Relaxed structures: P-3m1 Ho2O2Se(0001) on P63/mmc MoSe2(0001)

3 cells of Ho2O2Se(0001) on 4 of MoSe2(0001), with [01-10] along [11-20]; the film is strained by +0.9% and +0.9% in the plane and −0.5% along its normal. The learned potential PET-MAD placed the film on the substrate, for up to three pairs of terminations. DFT then relaxed up to 6 Å on each side of the interface, with the rest of the substrate held and the rest of the film rigid, and the same atoms of each slab alone.

The interface (18 Ho, 16 Mo, 18 O and 41 Se atoms), relaxed in r2SCAN+rVV10:
93
Lattice="6.6199 0 0 -3.31 5.733 0 0 0 57.6" pbc="T T F"
Se 1.66 0.955 6.511
Se 4.97 0.955 6.511
Se 0.005 3.822 6.511
Se 3.315 3.822 6.511
Mo 0.003 1.91 8.166
Mo 3.313 1.91 8.166
Mo -1.652 4.777 8.166
Mo 1.658 4.777 8.166
Se 1.657 0.954 9.815
Se 4.967 0.954 9.815
Se 0.002 3.821 9.815
Se 3.312 3.821 9.815
Se 0 1.911 13.1
Se 3.31 1.911 13.1
Se -1.655 4.777 13.1
Se 1.655 4.777 13.1
Mo 1.655 0.956 14.759
Mo 4.965 0.956 14.759
Mo 0 3.822 14.759
Mo 3.31 3.822 14.759
Se 0 1.911 16.418
Se 3.31 1.911 16.418
Se -1.655 4.777 16.418
Se 1.655 4.777 16.418
Se 1.655 0.956 19.662
Se 4.965 0.956 19.662
Se 0 3.822 19.662
Se 3.31 3.822 19.662
Mo 0 1.911 21.322
Mo 3.31 1.911 21.322
Mo -1.655 4.777 21.322
Mo 1.655 4.777 21.322
Se 1.655 0.956 22.981
Se 4.965 0.956 22.981
Se 0 3.822 22.981
Se 3.31 3.822 22.981
Se -0.022 1.922 26.224
Se 3.29 1.934 26.223
Se -1.681 4.799 26.222
Se 1.622 4.793 26.221
Mo 1.638 0.976 27.881
Mo 4.941 0.972 27.879
Mo -0.035 3.832 27.878
Mo 3.283 3.847 27.877
Se -0.017 1.915 29.542
Se 3.295 1.941 29.534
Se -1.681 4.804 29.54
Se 1.61 4.789 29.522
O 2.266 1.247 32.498
O -1.044 3.178 32.491
O 2.287 5.082 32.506
Ho 0.068 1.261 33.016
Ho 3.38 3.167 33.036
Ho 0.059 5.08 33.04
Se 4.479 1.26 34.984
Se 1.167 3.168 34.983
Se -2.142 5.081 34.987
Ho 2.27 1.259 36.934
Ho -1.04 3.17 36.934
Ho 2.271 5.081 36.934
O 0.064 1.259 37.487
O 3.374 3.17 37.487
O 0.064 5.081 37.487
O 2.27 1.26 39.175
O -1.04 3.171 39.175
O 2.27 5.082 39.175
Ho 0.064 1.26 39.729
Ho 3.374 3.171 39.729
Ho 0.064 5.082 39.729
Se 4.477 1.258 41.685
Se 1.167 3.169 41.685
Se -2.143 5.08 41.685
Ho 2.271 1.258 43.642
Ho -1.039 3.169 43.642
Ho 2.271 5.08 43.642
O 0.064 1.259 44.196
O 3.374 3.17 44.196
O 0.064 5.081 44.196
O 2.27 1.26 45.884
O -1.04 3.171 45.884
O 2.27 5.082 45.884
Ho 0.06 1.258 46.457
Ho 3.37 3.169 46.457
Ho 0.06 5.08 46.457
Se 4.476 1.258 48.449
Se 1.166 3.169 48.449
Se -2.144 5.08 48.449
Ho 2.269 1.255 50.44
Ho -1.041 3.166 50.44
Ho 2.269 5.077 50.44
O 0.064 1.257 51.005
O 3.374 3.168 51.005
O 0.064 5.079 51.005

The strained slab of P-3m1 Ho2O2Se(0001) alone (18 Ho, 18 O and 9 Se atoms), relaxed in r2SCAN+rVV10:
45
Lattice="6.6199 0 0 -3.31 5.733 0 0 0 32" pbc="T T F"
O 2.259 1.263 6.784
O -1.051 3.174 6.784
O 2.259 5.085 6.784
Ho 0.052 1.263 7.342
Ho 3.362 3.174 7.342
Ho 0.052 5.085 7.342
Se 4.466 1.263 9.294
Se 1.156 3.174 9.294
Se -2.154 5.085 9.294
Ho 2.259 1.263 11.25
Ho -1.051 3.174 11.25
Ho 2.259 5.085 11.25
O 0.053 1.263 11.802
O 3.363 3.174 11.802
O 0.053 5.085 11.802
O 2.258 1.264 13.489
O -1.051 3.175 13.489
O 2.258 5.086 13.489
Ho 0.052 1.263 14.044
Ho 3.362 3.174 14.044
Ho 0.052 5.085 14.044
Se 4.466 1.262 16
Se 1.156 3.173 16
Se -2.154 5.084 16
Ho 2.259 1.262 17.956
Ho -1.051 3.173 17.956
Ho 2.259 5.084 17.956
O 0.053 1.263 18.511
O 3.363 3.174 18.511
O 0.053 5.085 18.511
O 2.258 1.264 20.198
O -1.051 3.175 20.198
O 2.258 5.086 20.198
Ho 0.049 1.261 20.771
Ho 3.358 3.172 20.771
Ho 0.048 5.083 20.771
Se 4.465 1.262 22.764
Se 1.155 3.173 22.764
Se -2.155 5.084 22.764
Ho 2.258 1.259 24.755
Ho -1.052 3.17 24.755
Ho 2.258 5.081 24.755
O 0.053 1.26 25.319
O 3.363 3.171 25.319
O 0.053 5.082 25.319
